Relaxed structures from a DFT study of CH2CNCH2 adsorbed on Cu(111)

They can include metastable forms and reference structures, such as a clean host or a free molecule. Learned potentials proposed many of the starting structures, and made any amorphous part.

A slab (C3Cu64H4N), relaxed in rev-vdW-DF2 with the first 32 atoms held:
72
Lattice="10.2041 0 0 -5.102 8.837 0 0 0 22.5" pbc="T T F"
Cu 1.276 0.736 6
Cu 3.826 0.736 6
Cu 6.378 0.736 6
Cu 8.929 0.736 6
Cu 0 2.946 6
Cu 2.551 2.946 6
Cu 5.102 2.946 6
Cu 7.653 2.946 6
Cu -1.276 5.155 6
Cu 1.275 5.155 6
Cu 3.826 5.155 6
Cu 6.378 5.155 6
Cu -2.551 7.364 6
Cu 0 7.364 6
Cu 2.551 7.364 6
Cu 5.102 7.364 6
Cu 0 0 8.083
Cu 2.551 0 8.083
Cu 5.102 0 8.083
Cu 7.653 0 8.083
Cu -1.276 2.209 8.083
Cu 1.275 2.209 8.083
Cu 3.826 2.209 8.083
Cu 6.378 2.209 8.083
Cu -2.551 4.418 8.083
Cu 0 4.418 8.083
Cu 2.551 4.418 8.083
Cu 5.102 4.418 8.083
Cu -3.827 6.628 8.083
Cu -1.276 6.628 8.083
Cu 1.276 6.628 8.083
Cu 3.826 6.628 8.083
Cu -0.03 1.483 10.137
Cu 2.523 1.485 10.146
Cu 5.068 1.493 10.137
Cu 7.609 1.492 10.129
Cu -1.309 3.694 10.133
Cu 1.248 3.701 10.148
Cu 3.798 3.699 10.144
Cu -0.024 5.919 10.132
Cu 2.526 5.915 10.138
Cu 1.236 8.128 10.133
Cu 6.341 3.727 10.174
Cu -2.59 5.912 10.167
Cu 5.089 5.92 10.202
Cu -3.855 8.099 10.191
Cu -1.333 8.108 10.183
Cu 3.809 8.111 10.159
Cu -1.24 5.148 12.139
Cu 1.243 0.799 12.176
Cu 3.792 0.771 12.205
Cu 6.328 0.766 12.208
Cu 8.861 0.802 12.181
Cu -0.029 2.963 12.208
Cu 2.516 2.967 12.216
Cu 5.054 2.961 12.203
Cu 7.622 2.95 12.187
Cu 1.25 5.173 12.213
Cu 3.755 5.156 12.182
Cu -0.018 7.39 12.205
Cu 2.465 7.391 12.189
Cu 6.366 5.126 12.311
Cu -2.52 7.377 12.328
Cu 4.949 7.452 12.266
C -3.445 6.569 13.893
N 5.577 7.29 14.139
H -2.328 4.824 14.495
C 6.922 5.352 14.521
H 6.159 4.97 15.212
C 5.244 7.759 15.289
H 4.315 8.325 15.382
H -4.306 7.626 16.16

A slab (C3Cu64H4N), relaxed in rev-vdW-DF2 with the first 32 atoms held:
72
Lattice="10.2041 0 0 -5.102 8.837 0 0 0 22.5" pbc="T T F"
Cu 1.276 0.736 6
Cu 3.826 0.736 6
Cu 6.378 0.736 6
Cu 8.929 0.736 6
Cu 0 2.946 6
Cu 2.551 2.946 6
Cu 5.102 2.946 6
Cu 7.653 2.946 6
Cu -1.276 5.155 6
Cu 1.275 5.155 6
Cu 3.826 5.155 6
Cu 6.378 5.155 6
Cu -2.551 7.364 6
Cu 0 7.364 6
Cu 2.551 7.364 6
Cu 5.102 7.364 6
Cu 0 0 8.083
Cu 2.551 0 8.083
Cu 5.102 0 8.083
Cu 7.653 0 8.083
Cu -1.276 2.209 8.083
Cu 1.275 2.209 8.083
Cu 3.826 2.209 8.083
Cu 6.378 2.209 8.083
Cu -2.551 4.418 8.083
Cu 0 4.418 8.083
Cu 2.551 4.418 8.083
Cu 5.102 4.418 8.083
Cu -3.827 6.628 8.083
Cu -1.276 6.628 8.083
Cu 1.276 6.628 8.083
Cu 3.826 6.628 8.083
Cu 7.614 1.502 10.129
Cu -1.319 3.702 10.133
Cu 1.243 3.692 10.138
Cu 3.798 3.699 10.144
Cu 6.343 3.702 10.137
Cu -0.036 5.898 10.132
Cu 2.521 5.906 10.148
Cu 5.077 5.91 10.146
Cu 1.249 8.124 10.132
Cu 3.803 8.122 10.137
Cu -0.018 1.483 10.159
Cu 2.521 1.47 10.202
Cu 5.045 1.482 10.173
Cu -2.586 5.938 10.183
Cu -3.839 8.127 10.191
Cu -1.313 8.124 10.166
Cu 0.024 7.337 12.139
Cu 6.359 0.762 12.187
Cu 8.839 0.763 12.181
Cu -0.066 3.007 12.189
Cu 2.515 3.007 12.182
Cu 5.065 2.981 12.203
Cu 7.603 2.974 12.208
Cu -1.307 5.159 12.205
Cu 1.247 5.168 12.213
Cu 3.791 5.175 12.216
Cu 6.331 5.168 12.205
Cu 2.522 7.381 12.208
Cu 5.032 7.362 12.176
Cu 1.124 0.826 12.267
Cu 3.847 0.762 12.31
Cu -2.546 7.332 12.329
C -2.306 8.538 13.893
N 1.582 0.366 14.14
C 3.934 0.168 14.516
H -0.235 8.44 14.491
H 3.888 1.021 15.206
C 1.015 0.425 15.291
H 0.061 0.948 15.386
H -3.643 8.764 16.162

A slab (C3Cu64H4N), relaxed in rev-vdW-DF2 with the first 32 atoms held:
72
Lattice="10.2041 0 0 -5.102 8.837 0 0 0 22.5" pbc="T T F"
Cu 1.276 0.736 6
Cu 3.826 0.736 6
Cu 6.378 0.736 6
Cu 8.929 0.736 6
Cu 0 2.946 6
Cu 2.551 2.946 6
Cu 5.102 2.946 6
Cu 7.653 2.946 6
Cu -1.276 5.155 6
Cu 1.275 5.155 6
Cu 3.826 5.155 6
Cu 6.378 5.155 6
Cu -2.551 7.364 6
Cu 0 7.364 6
Cu 2.551 7.364 6
Cu 5.102 7.364 6
Cu 0 0 8.083
Cu 2.551 0 8.083
Cu 5.102 0 8.083
Cu 7.653 0 8.083
Cu -1.276 2.209 8.083
Cu 1.275 2.209 8.083
Cu 3.826 2.209 8.083
Cu 6.378 2.209 8.083
Cu -2.551 4.418 8.083
Cu 0 4.418 8.083
Cu 2.551 4.418 8.083
Cu 5.102 4.418 8.083
Cu -3.827 6.628 8.083
Cu -1.276 6.628 8.083
Cu 1.276 6.628 8.083
Cu 3.826 6.628 8.083
Cu -0.03 1.487 10.148
Cu 2.526 1.491 10.146
Cu 7.617 1.48 10.132
Cu -1.303 3.705 10.133
Cu 1.252 3.703 10.137
Cu -0.039 5.92 10.129
Cu -3.856 8.117 10.144
Cu -1.31 8.121 10.137
Cu 1.232 8.121 10.133
Cu 3.794 8.11 10.138
Cu 5.067 1.52 10.183
Cu 3.813 3.708 10.191
Cu 6.34 3.706 10.167
Cu -2.608 5.9 10.174
Cu 2.533 5.902 10.159
Cu 5.071 5.888 10.202
Cu 7.677 2.918 12.139
Cu 3.779 0.749 12.205
Cu 6.346 0.74 12.205
Cu 8.9 0.75 12.213
Cu 1.239 0.756 12.216
Cu 2.481 2.943 12.176
Cu -0.029 2.962 12.208
Cu -1.295 5.18 12.187
Cu 1.186 5.181 12.181
Cu -2.588 7.398 12.203
Cu -0.05 7.392 12.208
Cu 2.484 7.426 12.188
Cu 5.065 7.425 12.182
Cu 5.107 2.913 12.328
Cu 3.675 5.244 12.266
Cu 6.398 5.179 12.311
C 5.344 4.117 13.893
N 4.13 4.782 14.14
H 7.414 4.016 14.492
C 6.481 4.582 14.52
H 6.434 5.433 15.212
C 3.559 4.839 15.29
H 2.605 5.363 15.382
H 4.001 4.34 16.162

A slab (C3Cu64H4N), relaxed in rev-vdW-DF2 with the first 32 atoms held:
72
Lattice="10.2041 0 0 -5.102 8.837 0 0 0 22.5" pbc="T T F"
Cu 1.276 0.736 6
Cu 3.826 0.736 6
Cu 6.378 0.736 6
Cu 8.929 0.736 6
Cu 0 2.946 6
Cu 2.551 2.946 6
Cu 5.102 2.946 6
Cu 7.653 2.946 6
Cu -1.276 5.155 6
Cu 1.275 5.155 6
Cu 3.826 5.155 6
Cu 6.378 5.155 6
Cu -2.551 7.364 6
Cu 0 7.364 6
Cu 2.551 7.364 6
Cu 5.102 7.364 6
Cu 0 0 8.083
Cu 2.551 0 8.083
Cu 5.102 0 8.083
Cu 7.653 0 8.083
Cu -1.276 2.209 8.083
Cu 1.275 2.209 8.083
Cu 3.826 2.209 8.083
Cu 6.378 2.209 8.083
Cu -2.551 4.418 8.083
Cu 0 4.418 8.083
Cu 2.551 4.418 8.083
Cu 5.102 4.418 8.083
Cu -3.827 6.628 8.083
Cu -1.276 6.628 8.083
Cu 1.276 6.628 8.083
Cu 3.826 6.628 8.083
Cu -0.033 1.501 10.143
Cu 7.624 1.499 10.142
Cu 1.245 3.695 10.145
Cu 3.797 3.696 10.148
Cu 6.349 3.697 10.147
Cu 2.519 5.908 10.147
Cu 5.074 5.909 10.148
Cu -3.864 8.124 10.128
Cu 1.255 8.125 10.126
Cu 3.797 8.123 10.144
Cu 2.543 1.475 10.186
Cu 5.05 1.477 10.184
Cu -1.308 3.726 10.186
Cu -2.562 5.891 10.158
Cu -0.049 5.892 10.159
Cu -1.306 8.134 10.155
Cu -2.631 7.387 12.119
Cu 0.012 7.387 12.117
Cu 1.215 0.755 12.192
Cu 6.366 0.758 12.193
Cu 8.893 0.761 12.213
Cu -0.032 2.963 12.204
Cu 2.518 2.97 12.205
Cu 5.066 2.969 12.203
Cu 7.612 2.961 12.203
Cu 1.256 5.168 12.195
Cu 3.792 5.175 12.215
Cu 6.327 5.166 12.197
Cu 2.527 7.384 12.206
Cu 5.056 7.384 12.207
Cu 3.795 0.731 12.429
Cu -1.311 5.202 12.431
C 3.801 0.509 14.544
C -1.325 5.456 14.469
C -1.309 7.976 14.769
H 2.894 1.015 14.895
H 4.718 1.002 14.887
H -2.222 4.97 14.877
H -0.442 4.954 14.89
N -1.316 6.805 14.897

A slab (C3Cu64H4N), relaxed in rev-vdW-DF2 with the first 32 atoms held:
72
Lattice="10.2041 0 0 -5.102 8.837 0 0 0 22.5" pbc="T T F"
Cu 1.276 0.736 6
Cu 3.826 0.736 6
Cu 6.378 0.736 6
Cu 8.929 0.736 6
Cu 0 2.946 6
Cu 2.551 2.946 6
Cu 5.102 2.946 6
Cu 7.653 2.946 6
Cu -1.276 5.155 6
Cu 1.275 5.155 6
Cu 3.826 5.155 6
Cu 6.378 5.155 6
Cu -2.551 7.364 6
Cu 0 7.364 6
Cu 2.551 7.364 6
Cu 5.102 7.364 6
Cu 0 0 8.083
Cu 2.551 0 8.083
Cu 5.102 0 8.083
Cu 7.653 0 8.083
Cu -1.276 2.209 8.083
Cu 1.275 2.209 8.083
Cu 3.826 2.209 8.083
Cu 6.378 2.209 8.083
Cu -2.551 4.418 8.083
Cu 0 4.418 8.083
Cu 2.551 4.418 8.083
Cu 5.102 4.418 8.083
Cu -3.827 6.628 8.083
Cu -1.276 6.628 8.083
Cu 1.276 6.628 8.083
Cu 3.826 6.628 8.083
Cu -0.04 1.49 10.133
Cu 2.526 1.491 10.137
Cu 5.075 1.48 10.128
Cu 7.618 1.482 10.134
Cu -1.312 3.701 10.138
Cu 1.243 3.703 10.147
Cu 3.802 3.703 10.14
Cu -0.031 5.911 10.141
Cu 2.523 5.915 10.142
Cu 1.244 8.117 10.14
Cu 6.344 3.714 10.156
Cu -2.601 5.922 10.198
Cu 5.084 5.921 10.187
Cu -3.857 8.11 10.173
Cu -1.331 8.106 10.175
Cu 3.823 8.103 10.183
Cu 1.225 0.838 12.145
Cu 6.336 0.749 12.208
Cu 3.797 0.779 12.188
Cu 8.876 0.779 12.207
Cu 5.039 2.924 12.18
Cu 7.631 2.929 12.188
Cu -0.042 2.98 12.213
Cu 2.509 2.979 12.209
Cu -1.279 5.16 12.181
Cu 1.235 5.182 12.217
Cu 3.746 5.16 12.173
Cu -0.029 7.384 12.204
Cu 2.5 7.387 12.206
Cu 6.334 5.051 12.255
Cu -2.561 7.441 12.316
Cu 5.039 7.451 12.334
C -4.012 7.049 13.907
N 6.162 5.664 14.131
H 2.058 0.041 14.511
C -3.032 7.787 14.534
H -2.321 7.31 15.221
H 5.895 4.027 15.336
C 5.917 5.116 15.267
H 5.694 5.729 16.149
